Relaxed point defects in SrB2C2 (I4/mcm)

Each is one defect in a periodic cell, named by the atoms that it adds and removes. Nearby atoms may have rearranged, and its site needn't be the most stable one. Unless it was free, the lattice is the bulk crystal's, which may come from another functional.

One interstitial Sr atom (B24C24Sr13, charge +1, atomic moments summing to 0.5 μB), relaxed in r2SCAN:
61
Lattice="8.0924 2.6975 -4.0726 -2.6975 8.0924 -4.0726 2.6975 8.0924 4.0726" pbc="T T T"
Sr 5.415 10.764 -6.154
C 6.25 12.645 -4.308
B 4.624 12.719 -4.321
C 4.544 14.341 -4.283
B 6.169 14.262 -4.308
C 7.236 4.543 -4.064
B 7.346 6.148 -4.056
C 6.249 7.238 -4.095
B -0.758 7.347 -4.066
B 0.754 8.848 -4.061
B 6.148 8.839 -4.1
C -0.856 8.945 -4.067
C 4.53 8.941 -4.085
C 1.843 9.948 -4.067
C 7.225 9.944 -4.061
B 3.452 10.042 -4.075
B 1.938 11.547 -4.096
B 7.335 11.548 -4.113
C 3.561 11.649 -4.112
C 7.234 15.34 -4.095
B 7.341 16.941 -4.094
C 0.856 7.247 -4.049
B 4.633 7.338 -4.044
B 1.925 6.169 -3.853
C 3.548 6.248 -3.885
Sr 8.097 8.112 -2.074
Sr 0.025 10.784 -2.076
Sr 2.67 2.674 -1.997
Sr -0.02 5.411 -2.011
Sr 5.393 5.413 -2.043
Sr 2.699 8.106 -1.992
Sr 5.397 10.535 -2.031
Sr 5.385 13.444 -2.047
Sr 2.468 13.488 -2.035
Sr 8.317 13.489 -2.042
Sr 5.394 16.405 -2.046
B 0.754 1.951 0.005
C 0.859 3.551 -0.004
C 3.55 4.547 -0.023
B 1.937 4.651 -0.01
B 3.442 6.151 -0.022
C 1.832 6.254 -0.005
C 4.537 7.238 0.028
B 6.154 7.336 -0.032
B 0.749 7.352 0.007
B 4.643 8.834 0.036
C 6.261 8.939 0.015
C 0.854 8.955 0.004
C 3.566 9.939 -0.013
C 8.948 9.949 -0.023
B 1.95 10.044 -0.026
B 7.336 10.04 -0.005
B 3.458 11.543 0.04
B 8.854 11.543 0.007
C 1.847 11.646 -0.011
C 7.227 11.646 0.027
B 0.755 12.74 0
C 0.856 14.34 -0.006
C 4.538 12.645 0.222
B 6.163 12.717 0.229
Sr 2.695 8.106 2.031

One interstitial B atom (B25C24Sr12, charge +3), loosely relaxed in r2SCAN:
61
Lattice="8.0924 2.6975 -4.0726 -2.6975 8.0924 -4.0726 2.6975 8.0924 4.0726" pbc="T T T"
Sr 5.403 10.763 -6.112
B 1.966 6.188 -4.326
C 3.555 6.244 -4.198
C 0.842 7.201 -4.08
B -0.77 7.325 -4.06
B 4.65 7.354 -4.089
B 6.151 8.838 -4.087
C 4.529 8.938 -4.09
B 3.426 10.015 -4.084
C 7.228 9.953 -4.083
B 1.895 11.519 -4.118
C 3.505 11.609 -4.122
C 7.218 4.536 -3.994
B 7.342 6.142 -4.018
C 6.258 7.245 -4.042
B 0.728 8.816 -4.025
C -0.876 8.924 -4.028
C 1.813 9.92 -4.047
B 4.549 12.655 -3.96
C 7.222 15.303 -3.964
B 7.328 16.927 -4.036
B 7.349 11.518 -3.889
B 6.154 14.235 -3.786
C 6.19 12.618 -3.581
C 4.521 14.273 -3.59
B 5.122 13.207 -2.406
Sr 5.331 5.41 -2.077
Sr 2.671 8.052 -2.065
Sr 2.667 2.648 -2.005
Sr 0.005 5.42 -2.017
Sr 8.123 8.054 -2.01
Sr 5.438 10.529 -2.034
Sr -0.042 10.792 -2.035
Sr 2.436 13.512 -2.038
Sr 8.242 13.509 -1.989
Sr 5.401 16.318 -2.011
C 4.625 12.712 -0.876
B 3.457 11.543 -0.35
B 6.189 12.749 -0.241
C 3.52 4.536 -0.072
C 3.595 9.962 -0.071
C 1.886 11.683 -0.062
B 0.736 1.931 0.039
C 0.846 3.542 0.016
B 1.92 4.643 -0.018
B 3.416 6.142 -0.028
C 1.817 6.26 0.003
C 4.519 7.223 0.015
B 0.745 7.367 -0.005
B 4.648 8.823 -0.016
C 6.266 8.898 0.036
C 0.853 8.991 0.008
C 8.94 9.929 0.002
B 7.339 10.02 0.004
B 1.975 10.077 -0.015
B 8.828 11.527 0.047
C 7.199 11.621 -0.01
B 0.749 12.74 0.026
C 0.831 14.328 0.036
B 6.102 7.33 0.199
Sr 2.678 8.116 2.053

One interstitial B atom (B25C24Sr12, charge +2, atomic moments summing to 0.5 μB), loosely relaxed in r2SCAN:
61
Lattice="8.0924 2.6975 -4.0726 -2.6975 8.0924 -4.0726 2.6975 8.0924 4.0726" pbc="T T T"
Sr 5.376 10.776 -6.097
B 1.966 6.183 -4.296
C 3.55 6.246 -4.124
C 0.838 7.193 -4.085
B -0.771 7.327 -4.058
B 4.643 7.345 -4.06
B 6.149 8.839 -4.084
C 4.527 8.935 -4.077
B 3.415 10.01 -4.074
C 7.231 9.953 -4.089
B 1.899 11.513 -4.098
C 3.489 11.596 -4.098
C 7.209 4.535 -4.005
B 7.336 6.14 -4.017
C 6.257 7.244 -4.042
B 0.723 8.81 -4.022
C -0.884 8.924 -4.019
C 1.799 9.904 -4.049
B 4.553 12.647 -3.976
C 7.236 15.315 -3.958
B 7.327 16.931 -4.029
B 7.355 11.524 -3.916
B 6.162 14.245 -3.804
C 6.196 12.625 -3.674
C 4.534 14.286 -3.654
B 5.132 13.218 -2.452
Sr 5.32 5.381 -2.065
Sr 2.66 8.053 -2.068
Sr 5.439 10.557 -2.055
Sr 2.688 2.637 -1.979
Sr 0.012 5.421 -2.006
Sr 8.132 8.054 -2.005
Sr -0.038 10.785 -2.033
Sr 2.463 13.514 -2.049
Sr 8.217 13.513 -1.995
Sr 5.401 16.293 -1.993
C 4.637 12.722 -0.892
B 3.47 11.548 -0.35
B 6.181 12.752 -0.235
C 3.518 4.534 -0.061
C 3.601 9.969 -0.065
B 0.731 1.928 0.041
C 0.845 3.539 0.025
B 1.922 4.637 -0.018
B 3.417 6.142 -0.022
C 1.817 6.26 0.003
C 4.519 7.225 0.016
B 0.753 7.363 -0.004
B 4.649 8.828 -0.019
C 6.264 8.9 0.019
C 0.86 8.989 0.018
C 8.937 9.928 0.003
B 7.337 10.019 -0.004
B 1.98 10.083 -0.002
B 8.821 11.53 0.044
C 7.193 11.619 -0.012
C 1.894 11.688 -0.05
B 0.758 12.747 0.026
C 0.834 14.334 0.033
B 6.111 7.332 0.171
Sr 2.66 8.11 2.063

C in place of one Sr atom (B24C25Sr11, charge +2), loosely relaxed in r2SCAN:
60
Lattice="8.0924 2.6975 -4.0726 -2.6975 8.0924 -4.0726 2.6975 8.0924 4.0726" pbc="T T T"
C 4.14 10.085 -7.11
C 4.437 9.704 -5.906
C 4.611 9.089 -4.675
B 4.682 7.308 -4.296
C 6.23 7.296 -4.177
B 6.208 8.884 -4.212
B 3.349 10.2 -4.198
C 7.217 4.526 -4.052
B 1.967 6.137 -4.092
B 7.324 6.146 -4.113
C 3.589 6.271 -4.131
C 0.882 7.234 -4.074
B -0.735 7.362 -4.127
B 0.741 8.841 -4.091
C -0.864 8.932 -4.137
C 1.815 9.944 -4.054
B 7.307 11.544 -4.084
B 4.646 12.753 -4.095
C 4.519 14.364 -4.125
C 7.217 15.362 -4.063
C 7.235 9.962 -3.999
B 1.911 11.558 -4.031
C 3.516 11.703 -3.976
C 6.232 12.666 -4.01
B 6.138 14.258 -4.046
B 7.579 16.872 -3.865
B 6.243 3.418 -3.745
Sr 5.345 10.816 -2.158
Sr -0.016 5.501 -2.095
Sr 8.083 8.09 -2.081
Sr 8.129 13.409 -2.082
Sr 2.692 13.469 -2.06
Sr 5.232 16.057 -2.066
Sr 5.414 5.419 -2.008
Sr 2.645 8.083 -2.044
Sr -0.088 10.715 -2.036
Sr 2.594 2.703 -1.929
C 0.936 14.322 -0.216
C 4.513 7.237 -0.051
B 6.102 7.324 -0.063
C 6.269 8.929 -0.057
C 3.562 9.937 -0.053
B 0.758 12.744 -0.094
B 0.715 1.91 0.047
C 0.813 3.544 0.017
C 3.511 4.546 -0.034
B 1.906 4.651 0.006
B 3.42 6.142 -0.014
C 1.819 6.257 0.034
B 0.743 7.361 0.044
B 4.588 8.813 -0.045
C 0.846 8.959 -0.03
B 1.937 10.043 -0.039
B 6.934 10.165 0.045
B 3.473 11.541 -0.01
C 1.858 11.643 -0.002
C 4.596 12.621 0.004
B 6.189 12.742 0.016
C 7.324 11.577 0.133
Sr 2.71 8.116 2.025

C in place of one Sr atom (B24C25Sr11, charge -2), loosely relaxed in r2SCAN:
60
Lattice="8.0924 2.6975 -4.0726 -2.6975 8.0924 -4.0726 2.6975 8.0924 4.0726" pbc="T T T"
C 3.461 10.514 -6.444
B 3.541 10.13 -4.578
C 1.859 9.954 -4.252
B 0.767 8.86 -4.183
C 4.588 8.942 -4.195
B 1.949 6.141 -4.057
B 7.355 6.13 -4.064
C 3.568 6.244 -4.076
C 0.864 7.239 -4.083
C 6.284 7.222 -4.061
B -0.765 7.358 -4.096
B 4.666 7.352 -4.098
C -0.842 8.938 -4.148
B 6.152 8.858 -4.091
B 1.97 11.54 -4.051
C 7.263 15.292 -4.114
C 7.268 4.526 -4.007
C 7.26 9.934 -3.963
B 7.328 11.52 -4.041
C 3.549 11.684 -4.022
C 6.259 12.629 -3.985
B 4.656 12.732 -4.048
B 6.172 14.212 -4.028
C 4.564 14.351 -4.025
B 7.417 16.845 -3.984
B 6.165 3.47 -3.717
Sr 8.086 8.04 -2.077
Sr 2.726 8.155 -2.117
Sr 5.352 10.778 -2.142
Sr 2.673 2.722 -2.004
Sr 5.453 5.348 -2.001
Sr -0.052 5.485 -2.023
Sr -0.052 10.698 -2.049
Sr 8.132 13.426 -1.98
Sr 2.699 13.466 -2.047
Sr 5.411 16.097 -1.97
B 0.779 12.712 -0.078
C 0.872 14.323 -0.136
B 0.75 1.918 0.025
C 0.878 3.547 -0.004
C 3.561 4.548 0.034
B 1.955 4.638 0.019
B 3.468 6.155 0.02
C 1.855 6.257 0.034
C 4.562 7.248 -0.004
B 6.184 7.343 0.013
B 4.664 8.844 -0.022
C 0.871 8.948 0.005
C 6.299 8.947 -0.005
C 3.577 9.934 -0.013
B 1.958 10.028 -0.014
B 3.468 11.544 0.006
C 1.862 11.633 -0.024
C 7.242 11.639 0.019
C 4.547 12.632 0.043
B 6.162 12.72 0.015
B 0.769 7.341 0.056
B 7.312 10.083 0.09
C 9.04 9.865 0.435
Sr 2.703 8.124 2.067

C in place of one Sr atom (B24C25Sr11, charge -4), loosely relaxed in r2SCAN:
60
Lattice="8.0924 2.6975 -4.0726 -2.6975 8.0924 -4.0726 2.6975 8.0924 4.0726" pbc="T T T"
C 7.289 4.569 -4.181
B 7.364 6.137 -4.133
C 6.27 7.236 -4.055
B -0.786 7.378 -4.06
C -0.826 8.961 -4.128
B 7.334 11.528 -4.052
B 1.945 6.151 -4.007
C 3.565 6.249 -4.007
C 0.856 7.237 -4.034
B 4.656 7.333 -3.965
B 0.772 8.849 -4.046
B 6.153 8.86 -4.005
C 1.87 9.927 -3.967
C 7.255 9.933 -4.002
B 1.972 11.533 -3.956
C 6.279 12.644 -3.954
B 4.673 12.706 -3.964
C 4.551 14.319 -4.005
B 6.162 14.255 -3.986
C 7.201 15.392 -4.012
B 7.285 17.07 -4.006
C 4.559 8.928 -3.873
B 3.499 10.039 -3.942
C 3.577 11.633 -3.866
Sr 8.113 8.022 -2.057
Sr 2.774 2.692 -2.023
Sr 5.557 5.201 -2.024
Sr -0.073 5.481 -2.015
Sr 2.714 8.066 -1.985
Sr -0.081 10.735 -2.023
Sr 5.468 10.793 -1.987
Sr 2.687 13.494 -1.998
Sr 8.093 13.454 -1.977
Sr 5.465 16.188 -1.931
C 8.869 10.024 -0.713
C 0.9 3.566 -0.051
B 0.77 1.947 -0.041
C 3.585 4.527 0.024
B 1.97 4.64 -0.025
B 3.483 6.14 -0.014
C 1.862 6.25 -0.033
C 4.549 7.223 0.001
B 0.769 7.331 0.01
B 6.17 7.33 0.037
B 4.675 8.846 0.006
C 0.867 8.947 -0.04
C 6.281 8.907 0.044
C 3.57 9.952 0.001
B 7.397 10.033 0.047
B 1.939 10.054 -0.013
B 8.888 11.536 -0.004
B 3.447 11.557 0.033
C 1.819 11.668 0.012
C 7.235 11.672 0.035
B 0.715 12.786 0.001
C 0.821 14.389 -0.04
C 4.537 12.643 0.069
B 6.165 12.731 0.058
C 8.944 10.082 0.798
Sr 2.76 8.121 2.002

C in place of one Sr atom (B24C25Sr11, charge -1, atomic moments summing to 0.5 μB), loosely relaxed in r2SCAN:
60
Lattice="8.0924 2.6975 -4.0726 -2.6975 8.0924 -4.0726 2.6975 8.0924 4.0726" pbc="T T T"
C 3.494 10.469 -6.462
B 3.54 10.125 -4.563
C 1.857 9.951 -4.263
B 0.772 8.857 -4.177
C 4.585 8.943 -4.208
B 1.949 6.141 -4.055
B 7.354 6.137 -4.08
C 3.573 6.242 -4.07
C 0.865 7.237 -4.088
C 6.278 7.229 -4.075
B 4.664 7.349 -4.11
B -0.759 7.358 -4.105
C -0.844 8.939 -4.138
B 6.158 8.861 -4.088
B 1.972 11.536 -4.052
B 4.654 12.732 -4.056
C 7.264 15.293 -4.115
C 7.258 4.531 -4.019
C 7.256 9.936 -3.955
B 7.325 11.522 -4.038
C 3.547 11.68 -4.032
C 6.253 12.631 -3.996
B 6.168 14.213 -4.041
C 4.559 14.353 -4.04
B 7.444 16.841 -4.01
B 6.166 3.496 -3.748
Sr 8.092 8.042 -2.082
Sr 2.713 8.136 -2.086
Sr 5.34 10.783 -2.146
Sr 2.716 13.467 -2.054
Sr 2.667 2.732 -1.997
Sr 5.443 5.37 -1.978
Sr -0.057 5.5 -2.027
Sr -0.052 10.691 -2.041
Sr 8.118 13.443 -2.003
Sr 5.397 16.067 -1.969
B 0.784 12.715 -0.072
C 0.884 14.323 -0.147
B 0.754 1.917 0.033
C 0.872 3.543 0.006
C 3.56 4.547 0.045
B 1.955 4.64 0.028
B 3.469 6.15 0.024
C 1.854 6.254 0.038
C 4.56 7.249 -0.002
B 6.179 7.345 0.013
B 4.662 8.843 -0.018
C 0.87 8.947 0.013
C 6.3 8.951 0.007
C 3.578 9.931 -0.013
B 1.957 10.028 -0.008
B 3.472 11.541 0.01
C 1.866 11.632 -0.004
C 4.55 12.631 0.042
B 6.159 12.731 0.026
B 0.765 7.341 0.061
B 7.282 10.091 0.105
C 7.253 11.64 0.061
C 9.064 9.864 0.44
Sr 2.709 8.116 2.04

C in place of one Sr atom (B24C25Sr11, charge -3, atomic moments summing to 0.5 μB), relaxed in r2SCAN:
60
Lattice="8.0924 2.6975 -4.0726 -2.6975 8.0924 -4.0726 2.6975 8.0924 4.0726" pbc="T T T"
C 7.276 4.553 -4.151
B 7.36 6.142 -4.118
B -0.781 7.372 -4.067
B 0.771 8.85 -4.055
C -0.83 8.954 -4.133
B 1.945 6.152 -4
C 3.566 6.252 -3.999
C 0.859 7.241 -4.032
C 6.271 7.234 -4.05
B 4.657 7.336 -3.965
B 6.152 8.861 -3.998
C 1.868 9.93 -3.986
C 7.256 9.932 -3.987
B 3.499 10.045 -3.951
B 1.97 11.532 -3.967
B 7.332 11.524 -4.044
C 6.276 12.644 -3.957
B 4.673 12.706 -3.979
C 4.551 14.325 -4.012
B 6.16 14.253 -3.989
C 7.205 15.382 -4.023
B 7.31 17.041 -4.014
C 4.562 8.931 -3.876
C 3.574 11.636 -3.885
Sr 8.111 8.013 -2.063
Sr 2.752 2.694 -2.02
Sr 5.527 5.258 -2.005
Sr -0.092 5.494 -2.025
Sr 2.714 8.077 -1.99
Sr -0.079 10.719 -2.013
Sr 5.454 10.804 -2.005
Sr 2.698 13.482 -1.993
Sr 8.094 13.464 -1.995
Sr 5.465 16.184 -1.913
C 8.892 10.013 -0.687
C 0.834 14.377 -0.051
B 0.769 1.935 -0.036
C 0.887 3.552 -0.043
C 3.579 4.53 0.023
B 1.966 4.638 -0.02
B 3.483 6.142 -0.013
C 1.865 6.244 -0.029
C 4.559 7.232 -0.003
B 0.766 7.334 0.019
B 6.176 7.334 0.034
C 0.868 8.944 -0.026
B 4.676 8.852 0.004
C 6.291 8.925 0.037
B 1.944 10.049 -0.01
C 3.575 9.953 0.004
B 7.373 10.056 0.039
B 3.448 11.557 0.036
B 8.87 11.56 0.008
C 1.822 11.659 0.009
C 7.234 11.676 0.048
B 0.722 12.776 -0.009
C 4.537 12.644 0.074
B 6.162 12.737 0.061
C 8.978 10.048 0.779
Sr 2.775 8.112 1.992

C in place of one Sr atom (B24C25Sr11, charge +3, atomic moments summing to 0.5 μB), loosely relaxed in r2SCAN:
60
Lattice="8.0924 2.6975 -4.0726 -2.6975 8.0924 -4.0726 2.6975 8.0924 4.0726" pbc="T T T"
C 3.945 10.829 -6.366
C 4.124 11.356 -5.168
B 4.854 12.664 -4.453
B 3.526 10.012 -4.289
C 7.269 4.59 -4.161
C 4.521 14.243 -4.184
B 7.376 6.184 -4.142
C 0.876 7.261 -4.062
C 6.265 7.262 -4.071
B -0.753 7.381 -4.115
B 0.787 8.848 -4.071
C -0.813 8.974 -4.132
C 1.93 9.989 -4.099
B 1.566 11.415 -4.083
C 7.198 15.355 -4.052
B 1.964 6.145 -4.033
C 3.575 6.241 -4.032
B 4.664 7.338 -4.009
C 4.55 8.935 -4.008
B 6.15 8.872 -4.046
B 7.369 11.5 -4.003
B 6.132 14.21 -4.004
B 6.15 3.616 -3.942
C 7.256 9.933 -3.948
C 6.299 12.611 -3.944
B 7.448 16.929 -3.878
C 6.375 18.081 -3.377
Sr 2.608 2.721 -2.115
Sr 8.101 8.064 -2.057
Sr 8.121 13.516 -2.055
Sr 5.391 5.442 -2.025
Sr -0.089 5.54 -2.048
Sr 2.723 8.107 -2.001
Sr 5.455 10.777 -1.995
Sr 2.727 13.479 -2.007
Sr 5.386 16.063 -2.001
Sr -0.121 10.67 -1.924
B 0.742 12.751 -0.061
C 0.871 14.359 -0.12
B 0.774 1.969 -0.011
C 0.888 3.573 -0.015
C 3.622 4.579 0.02
B 1.934 4.699 0.019
B 3.459 6.183 0.028
C 4.573 7.249 0.004
B 6.177 7.301 -0.018
B 4.694 8.849 0.002
C 0.89 8.94 0.02
C 3.595 9.942 -0.029
B 1.966 10.042 -0.013
C 1.838 11.648 -0.023
B 3.448 11.553 -0.02
C 4.545 12.643 -0.001
B 6.156 12.745 -0.001
C 1.868 6.258 0.055
B 0.761 7.35 0.063
C 6.361 8.927 0.077
C 7.283 11.649 0.058
B 7.386 10.08 0.219
Sr 2.716 8.125 2.024

C in place of one B atom (B23C25Sr12, charge +1), relaxed in r2SCAN:
60
Lattice="8.0924 2.6975 -4.0726 -2.6975 8.0924 -4.0726 2.6975 8.0924 4.0726" pbc="T T T"
Sr 5.405 10.785 -6.097
C 7.28 4.593 -4.072
B 1.946 6.143 -4.078
B 7.345 6.19 -4.079
C 3.557 6.252 -4.078
C 0.857 7.237 -4.074
B -0.754 7.338 -4.078
C 6.255 7.257 -4.079
B 4.632 7.352 -4.083
B 0.753 8.837 -4.073
B 6.137 8.848 -4.066
C -0.849 8.951 -4.076
C 4.526 8.959 -4.072
C 1.819 9.938 -4.074
C 7.233 9.92 -4.065
B 3.428 10.054 -4.073
B 1.875 11.529 -4.08
B 7.346 11.518 -4.07
C 3.509 11.661 -4.082
C 6.254 12.619 -4.072
B 4.619 12.737 -4.08
B 6.15 14.229 -4.066
C 4.538 14.335 -4.069
C 7.232 15.33 -4.075
B 7.348 16.938 -4.075
Sr 2.705 2.68 -2.075
Sr -0.009 5.407 -2.079
Sr 5.404 5.42 -2.051
Sr 2.697 8.086 -2.05
Sr 8.085 8.086 -1.994
Sr 0.004 10.779 -1.998
Sr 5.392 10.807 -2.042
Sr 2.701 13.472 -2.019
Sr 8.095 13.482 -2.038
Sr 5.393 16.194 -2.04
B 0.792 1.958 0.002
C 0.912 3.605 -0.002
C 3.468 4.544 -0.002
C 1.919 4.622 -0.002
C 1.842 6.16 0.002
B 3.462 6.152 0.003
C 4.536 7.233 0.002
B 0.738 7.272 0.005
B 6.154 7.34 0.008
B 4.65 8.841 -0.008
C 0.88 8.892 0.003
C 6.263 8.947 -0.006
C 3.561 9.929 0.001
B 1.951 10.008 0.001
C 8.969 9.958 -0.006
B 7.351 10.051 -0.008
B 3.453 11.532 0.005
C 1.834 11.623 0.002
B 8.877 11.566 0.003
C 7.256 11.657 0.002
C 4.538 12.63 0.008
B 0.752 12.726 0.002
B 6.157 12.743 0.003
C 0.863 14.336 -0.002
Sr 2.718 8.106 2.042

Sr in place of one C atom (B24C23Sr13, charge +2), loosely relaxed in r2SCAN:
60
Lattice="8.0924 2.6975 -4.0726 -2.6975 8.0924 -4.0726 2.6975 8.0924 4.0726" pbc="T T T"
Sr 5.356 10.695 -5.999
B 1.936 6.195 -4.125
C 3.562 6.246 -4.093
C 0.821 7.316 -4.115
B 4.678 7.307 -4.054
B -0.798 7.42 -4.123
B 7.338 11.541 -4.054
C 3.589 11.609 -4.057
C 6.258 12.628 -4.081
B 4.655 12.727 -4.068
B 6.15 14.229 -4.061
C 4.533 14.325 -4.06
B 7.326 16.92 -4.068
C 6.354 7.161 -3.981
B 6.204 8.792 -3.989
B 0.733 8.899 -3.996
C 4.587 8.888 -4.035
C -0.928 9.068 -4.007
C 1.863 9.934 -3.952
C 7.25 9.928 -3.997
B 3.483 9.997 -4.017
B 2 11.533 -4.002
C 7.246 15.329 -4.035
C 7.117 4.423 -3.892
B 7.261 5.925 -3.728
Sr 3.158 2.687 -2.052
Sr 0.009 5.822 -2.082
Sr 8.157 8.03 -2.053
Sr 5.413 10.778 -2.057
Sr 2.72 8.099 -2.02
Sr -0.017 10.839 -2.029
Sr 2.703 13.528 -2.034
Sr 8 13.468 -2.044
Sr 5.391 16.17 -2.048
Sr 5.314 5.4 -1.948
Sr 0.409 3.063 -1.815
B 2.189 4.865 -0.468
B 3.463 11.585 -0.174
C 3.549 9.96 -0.058
B 7.306 9.977 -0.104
C 7.177 11.605 -0.095
C 4.523 12.678 -0.096
B 6.123 12.739 -0.066
C 3.613 4.523 0.027
C 1.83 6.288 0.011
C 4.516 7.236 0.038
B 6.139 7.319 0.007
B 0.758 7.375 0.043
B 4.629 8.847 0.004
C 6.228 8.906 -0.042
C 0.853 8.964 0.029
C 8.901 9.879 -0.042
B 1.931 10.05 -0.031
B 8.735 11.433 -0.001
C 1.853 11.672 -0.05
B 0.763 12.769 0.013
C 0.84 14.391 -0.011
B 3.435 6.136 0.068
B 0.532 1.862 0.358
Sr 2.662 8.029 2.047

Sr in place of one C atom (B24C23Sr13, charge +4), loosely relaxed in r2SCAN:
60
Lattice="8.0924 2.6975 -4.0726 -2.6975 8.0924 -4.0726 2.6975 8.0924 4.0726" pbc="T T T"
Sr 5.326 10.656 -5.931
B 1.973 6.155 -4.1
C 3.573 6.261 -4.072
C 6.312 7.241 -4.053
B -0.714 7.316 -4.145
C 0.862 7.26 -4.121
B 4.586 7.384 -4.056
C -0.851 9.004 -4.073
B 7.324 11.539 -4.082
C 3.557 11.626 -4.056
C 6.247 12.635 -4.131
B 4.643 12.741 -4.097
B 6.141 14.245 -4.114
C 4.534 14.341 -4.099
C 7.249 15.346 -4.08
B 7.364 16.941 -4.077
B 0.782 8.824 -4.039
B 6.128 8.845 -4.001
C 4.536 8.928 -4.003
C 1.832 9.929 -3.984
C 7.224 9.923 -4.014
B 3.432 10.034 -4.001
B 1.967 11.531 -3.992
C 7.263 4.561 -3.802
B 6.91 6.005 -3.831
Sr 3.102 2.7 -2.083
Sr 0.023 5.726 -2.067
Sr 2.73 13.498 -2.051
Sr 7.93 13.484 -2.143
Sr 5.398 16.178 -2.08
Sr 2.726 8.114 -1.993
Sr 8.125 8.069 -2.023
Sr -0.003 10.821 -2.012
Sr 5.417 10.809 -2.04
Sr 5.272 5.404 -1.857
Sr 0.307 2.986 -1.803
B 2.102 4.795 -0.267
B 7.372 10.035 -0.076
B 3.483 11.575 -0.142
C 1.837 6.29 0.03
C 4.54 7.257 0.017
B 0.738 7.372 0.037
B 6.155 7.353 -0.007
B 4.665 8.864 -0.002
C 0.842 8.955 0.021
C 6.275 8.956 -0.033
C 8.98 9.946 -0.015
B 1.933 10.042 -0.032
C 3.566 9.962 -0.045
C 1.86 11.662 -0.04
C 7.265 11.667 -0.047
C 4.564 12.655 -0.042
B 0.773 12.76 -0.01
B 6.177 12.762 -0.024
C 0.875 14.369 -0.029
C 3.592 4.546 0.083
B 3.449 6.156 0.074
B 8.817 11.499 0.066
B 0.616 1.503 0.265
Sr 2.673 7.962 1.96

Sr in place of one C atom (B24C23Sr13, charge +6), loosely relaxed in r2SCAN:
60
Lattice="8.0924 2.6975 -4.0726 -2.6975 8.0924 -4.0726 2.6975 8.0924 4.0726" pbc="T T T"
Sr 5.294 10.663 -5.943
C 0.856 7.268 -4.167
B 1.973 6.158 -4.078
C 6.349 7.247 -4.078
B 4.582 7.381 -4.053
B 0.78 8.819 -4.074
C -0.851 9.042 -4.137
B 7.308 11.543 -4.075
C 3.561 11.614 -4.06
C 6.238 12.63 -4.15
B 4.642 12.737 -4.104
B 6.137 14.235 -4.138
C 4.527 14.326 -4.1
C 7.249 15.338 -4.13
B 7.357 16.933 -4.13
C 3.575 6.258 -4.05
B 6.128 8.844 -4.009
C 4.546 8.921 -4.006
C 1.841 9.907 -4.003
C 7.211 9.935 -4.023
B 3.443 10.018 -4.014
B 1.997 11.48 -3.993
C 7.246 4.545 -3.86
B 6.861 5.978 -3.872
Sr 3.149 2.574 -2.179
Sr -0.1 5.834 -2.182
Sr 7.929 13.482 -2.135
Sr 5.426 16.132 -2.097
Sr 2.722 8.139 -2.006
Sr 8.073 8.058 -1.993
Sr 5.394 10.826 -2.037
Sr 2.754 13.467 -2.031
Sr 5.281 5.381 -1.883
Sr 0.033 10.758 -1.949
Sr 0.513 3.192 -1.643
B 1.972 15.432 -0.153
C 6.26 8.922 -0.082
C 8.963 9.928 -0.05
B 7.369 10.014 -0.135
C 7.248 11.652 -0.085
C 0.863 14.387 -0.092
B 2.256 4.965 0.009
B 3.459 6.163 0.026
C 1.776 6.32 -0.039
C 4.524 7.234 0.022
B 6.15 7.327 -0.013
B 0.698 7.413 0.032
B 4.656 8.851 0.014
C 0.844 8.971 0.046
B 8.794 11.478 0.027
B 3.482 11.569 -0.033
B 0.761 12.767 -0.008
B 6.169 12.759 0.001
C 3.612 4.477 0.064
C 3.578 9.963 0.1
B 1.946 10.057 0.089
C 1.862 11.67 0.103
C 4.558 12.657 0.054
B 0.59 1.466 0.223
Sr 2.659 7.995 1.971

Sr in place of one C atom (B24C23Sr13, charge +3, atomic moments summing to 0.5 μB), loosely relaxed in r2SCAN:
60
Lattice="8.0924 2.6975 -4.0726 -2.6975 8.0924 -4.0726 2.6975 8.0924 4.0726" pbc="T T T"
Sr 5.352 10.705 -6.004
B 1.943 6.201 -4.102
C 3.565 6.249 -4.07
C 0.822 7.317 -4.115
B -0.799 7.425 -4.132
B 7.334 11.544 -4.059
C 3.592 11.606 -4.057
C 6.256 12.63 -4.086
B 4.655 12.728 -4.07
B 6.147 14.229 -4.073
C 4.531 14.323 -4.065
B 7.326 16.92 -4.077
C 6.36 7.164 -3.979
B 4.684 7.309 -4.047
B 6.207 8.79 -3.996
B 0.734 8.897 -4.017
C 4.593 8.889 -4.036
C -0.926 9.071 -4.024
C 1.866 9.928 -3.988
C 7.251 9.932 -4.02
B 3.489 9.997 -4.03
B 2.013 11.515 -4.017
C 7.245 15.33 -4.045
C 7.127 4.431 -3.888
B 7.267 5.934 -3.721
Sr 3.115 2.633 -2.099
Sr -0.032 5.82 -2.131
Sr 5.407 10.78 -2.059
Sr 5.32 5.394 -1.955
Sr 8.147 8.031 -2.038
Sr 2.732 8.119 -2.039
Sr -0.016 10.824 -2.017
Sr 2.713 13.521 -2.032
Sr 7.981 13.467 -2.042
Sr 5.398 16.164 -2.048
Sr 0.38 3.065 -1.805
B 2.199 4.875 -0.321
C 6.229 8.9 -0.052
C 8.904 9.884 -0.053
B 7.31 9.976 -0.109
B 3.467 11.585 -0.15
C 7.18 11.604 -0.082
C 3.626 4.512 0.013
B 3.441 6.141 0.038
C 1.822 6.304 -0.022
C 4.514 7.23 0.029
B 6.139 7.314 0.001
B 0.749 7.391 0.027
B 4.629 8.842 0.007
C 0.855 8.972 0.034
C 3.558 9.963 -0.026
B 1.932 10.056 -0.009
B 8.741 11.439 -0.003
C 1.853 11.675 -0.03
C 4.522 12.681 -0.039
B 6.127 12.74 -0.032
B 0.757 12.77 0.008
C 0.841 14.393 -0.024
B 0.544 1.866 0.352
Sr 2.657 8.012 2.06
